Relaxed crystal structures

Al2TiS4 (P-3m1), relaxed in r2SCAN+rVV10:
{"group": "P-3m1", "cell": {"a": 3.64, "c": 12.288}, "sites": [["Al", "2d", "1/3", "2/3", 0.2901], ["Ti", "1a", 0, 0, 0], ["S", "2d", "1/3", "2/3", 0.1132], ["S", "2d", "1/3", "2/3", 0.6321]]}

CuH2S4 (C2/m), relaxed in r2SCAN+rVV10:
{"group": "C2/m", "cell": {"a": 6.846, "b": 3.621, "c": 9.907, "beta": 110.6}, "sites": [["Cu", "2a", 0, 0, 0], ["S", "4i", 0.6677, 0, 0.135], ["S", "4i", 0.7328, 0, 0.3539], ["H", "4i", 0.5348, 0, 0.3539]]}

PdH2S4 (C2/m), relaxed in r2SCAN+rVV10:
{"group": "C2/m", "cell": {"a": 7.451, "b": 3.585, "c": 10.194, "beta": 119.7}, "sites": [["Pd", "2a", 0, 0, 0], ["S", "4i", 0.7069, 0, 0.1474], ["S", "4i", 0.733, 0, 0.3588], ["H", "4i", 0.5301, 0, 0.3177]]}

LaY2S4 (R-3m), relaxed in r2SCAN+rVV10:
{"group": "R-3m", "cell": {"a": 4.021, "c": 37.906}, "sites": [["La", "3a", 0, 0, 0], ["Y", "6c", 0, 0, 0.427], ["S", "6c", 0, 0, 0.126], ["S", "6c", 0, 0, 0.286]]}

TaPt2S4 (C2/m), relaxed in r2SCAN+rVV10:
{"group": "C2/m", "cell": {"a": 11.392, "b": 7, "c": 11.373, "beta": 101.04}, "sites": [["Pt", "4i", 0.0645, 0, 0.7379], ["Pt", "8j", 0.1905, 0.2473, 0.258], ["Ta", "2a", 0, 0, 0], ["Ta", "4i", 0.3961, 0, 0.2675], ["S", "4i", 0.218, 0, 0.1219], ["S", "4i", 0.3755, 0, 0.6375], ["S", "8j", 0.0032, 0.2532, 0.8496], ["S", "8j", 0.1232, 0.2311, 0.6107]]}

Pt2HfS4 (C2/m), relaxed in r2SCAN+rVV10:
{"group": "C2/m", "cell": {"a": 11.907, "b": 7.032, "c": 11.353, "beta": 106.59}, "sites": [["Pt", "4i", 0.0764, 0, 0.7379], ["Pt", "8j", 0.1763, 0.2479, 0.2535], ["Hf", "2a", 0, 0, 0], ["Hf", "4i", 0.4006, 0, 0.2791], ["S", "4i", 0.2124, 0, 0.1226], ["S", "4i", 0.3714, 0, 0.6351], ["S", "8j", 0.0239, 0.248, 0.8529], ["S", "8j", 0.1335, 0.2201, 0.6099]]}

Co2NS4 (Pca21), relaxed in r2SCAN+rVV10:
{"group": "Pca2_1", "cell": {"a": 5.507, "b": 26.616, "c": 5.498}, "sites": [["Co", "4a", -0.0004, 0.0518, 0.4993], ["Co", "4a", 0.0007, 0.1554, -0.0012], ["Co", "4a", -0.0008, 0.259, 0.5], ["Co", "4a", 0.0014, 0.3644, -0.0023], ["S", "4a", 0.3899, 0.0291, 0.3893], ["S", "4a", 0.6099, 0.0746, 0.6099], ["S", "4a", 0.11, 0.1327, 0.6099], ["S", "4a", 0.8897, 0.1782, 0.3891], ["S", "4a", 0.3899, 0.2367, 0.3899], ["S", "4a", 0.6093, 0.2819, 0.6107], ["S", "4a", 0.1062, 0.341, 0.6054], ["S", "4a", 0.8916, 0.386, 0.3886], ["N", "4a", 0.083, 0.4337, 0.9339], ["N", "4a", 0.1048, 0.4745, 0.9042]]}

Cu2NS4 (P2/m), relaxed in r2SCAN+rVV10:
{"group": "P2/m", "cell": {"a": 7.507, "b": 3.559, "c": 36.96, "beta": 91.39}, "sites": [["Cu", "1a", 0, 0, 0], ["Cu", "1e", 0.5, 0.5, 0], ["Cu", "2m", 0.4036, 0, 0.0977], ["Cu", "2n", 0.9024, 0.5, 0.0995], ["Cu", "2n", 0.3152, 0.5, 0.1964], ["Cu", "2m", 0.2287, 0, 0.2963], ["Cu", "2n", 0.7266, 0.5, 0.2936], ["Cu", "2m", 0.6201, 0, 0.3843], ["Cu", "2n", 0.1424, 0.5, 0.3855], ["S", "2n", 0.1939, 0.5, 0.021], ["S", "2n", 0.2087, 0.5, 0.0757], ["S", "2m", 0.8321, 0, 0.0573], ["S", "2m", 0.569, 0, 0.043], ["S", "2n", 0.5906, 0.5, 0.1212], ["S", "2n", 0.6022, 0.5, 0.1749], ["S", "2m", 0.2369, 0, 0.1525], ["S", "2m", 0.975, 0, 0.141], ["S", "2n", 0.0285, 0.5, 0.2187], ["S", "2n", 0.0406, 0.5, 0.2723], ["S", "2m", 0.655, 0, 0.2515], ["S", "2m", 0.3932, 0, 0.2402], ["S", "2n", 0.4211, 0.5, 0.3163], ["S", "2n", 0.4379, 0.5, 0.3727], ["S", "2m", 0.0607, 0, 0.3518], ["S", "2m", 0.7943, 0, 0.3355], ["N", "2m", 0.7085, 0, 0.4316], ["N", "2m", 0.7465, 0, 0.4607], ["N", "2n", 0.1144, 0.5, 0.4354], ["N", "2n", 0.1258, 0.5, 0.4653]]}

Cu2NS4 (C2/m), relaxed in r2SCAN+rVV10:
{"group": "C2/m", "cell": {"a": 72.527, "b": 3.558, "c": 7.522, "beta": 95.92}, "sites": [["Cu", "2a", 0, 0, 0], ["Cu", "2d", 0, 0.5, 0.5], ["Cu", "4i", 0.05, 0, 0.4414], ["Cu", "4i", 0.5509, 0, 0.9413], ["Cu", "4i", 0.6005, 0, 0.3919], ["Cu", "4i", 0.1517, 0, 0.3422], ["Cu", "4i", 0.6502, 0, 0.8396], ["Cu", "4i", 0.1963, 0, 0.7649], ["Cu", "4i", 0.6977, 0, 0.2921], ["S", "4i", 0.5107, 0, 0.2019], ["S", "4i", 0.5388, 0, 0.238], ["S", "4i", 0.0293, 0, 0.854], ["S", "4i", 0.022, 0, 0.5856], ["S", "4i", 0.562, 0, 0.6377], ["S", "4i", 0.5895, 0, 0.67], ["S", "4i", 0.078, 0, 0.2961], ["S", "4i", 0.0722, 0, 0.0299], ["S", "4i", 0.612, 0, 0.1143], ["S", "4i", 0.6394, 0, 0.1463], ["S", "4i", 0.1287, 0, 0.7521], ["S", "4i", 0.1229, 0, 0.4864], ["S", "4i", 0.6617, 0, 0.5412], ["S", "4i", 0.6906, 0, 0.5804], ["S", "4i", 0.1805, 0, 0.195], ["S", "4i", 0.1716, 0, 0.9235], ["N", "4i", 0.2195, 0, 0.8928], ["N", "4i", 0.2328, 0, 0.9784], ["N", "4i", 0.7235, 0, 0.3029], ["N", "4i", 0.7387, 0, 0.3369]]}

Cu2NS4 (Pca21), relaxed in r2SCAN+rVV10:
{"group": "Pca2_1", "cell": {"a": 5.686, "b": 29.028, "c": 5.704}, "sites": [["Cu", "4a", 0.0002, 0.0502, 0.5023], ["Cu", "4a", 0.0005, 0.1504, 0.0029], ["Cu", "4a", 0.0023, 0.251, 0.508], ["Cu", "4a", -0.0138, 0.3466, 0], ["S", "4a", 0.3974, 0.0302, 0.3993], ["S", "4a", 0.6023, 0.0705, 0.6038], ["S", "4a", 0.1022, 0.1301, 0.6057], ["S", "4a", 0.8983, 0.1707, 0.402], ["S", "4a", 0.396, 0.2303, 0.4043], ["S", "4a", 0.6054, 0.2692, 0.6126], ["S", "4a", 0.105, 0.3356, 0.6015], ["S", "4a", 0.8913, 0.3723, 0.3843], ["N", "4a", 0.0913, 0.4461, 0.8881], ["N", "4a", -0.0158, 0.4684, 0.776]]}

Cu2NS4 (C2/m), relaxed in r2SCAN+rVV10:
{"group": "C2/m", "cell": {"a": 72.021, "b": 3.579, "c": 7.555, "beta": 99.4}, "sites": [["Cu", "4i", 0.0477, 0, 0.3423], ["Cu", "4i", 0.5493, 0, 0.8329], ["Cu", "4i", 0.599, 0, 0.3091], ["Cu", "4i", 0.099, 0, 0.8078], ["Cu", "4i", 0.1508, 0, 0.2832], ["Cu", "4i", 0.6501, 0, 0.7807], ["Cu", "4i", 0.1963, 0, 0.7291], ["Cu", "4i", 0.6975, 0, 0.2613], ["S", "4i", 0.5061, 0, 0.1409], ["S", "4i", 0.5342, 0, 0.1501], ["S", "4i", 0.0286, 0, 0.7542], ["S", "4i", 0.0192, 0, 0.4948], ["S", "4i", 0.5597, 0, 0.5398], ["S", "4i", 0.5882, 0, 0.5961], ["S", "4i", 0.0767, 0, 0.2103], ["S", "4i", 0.0699, 0, 0.9377], ["S", "4i", 0.6103, 0, 0.02], ["S", "4i", 0.6387, 0, 0.0736], ["S", "4i", 0.1279, 0, 0.6794], ["S", "4i", 0.1211, 0, 0.4084], ["S", "4i", 0.6609, 0, 0.4877], ["S", "4i", 0.6903, 0, 0.544], ["S", "4i", 0.1803, 0, 0.1532], ["S", "4i", 0.1717, 0, 0.8771], ["N", "4i", 0.2198, 0, 0.8726], ["N", "4i", 0.2328, 0, 0.9735], ["N", "4i", 0.7238, 0, 0.2894], ["N", "4i", 0.7392, 0, 0.3327]]}
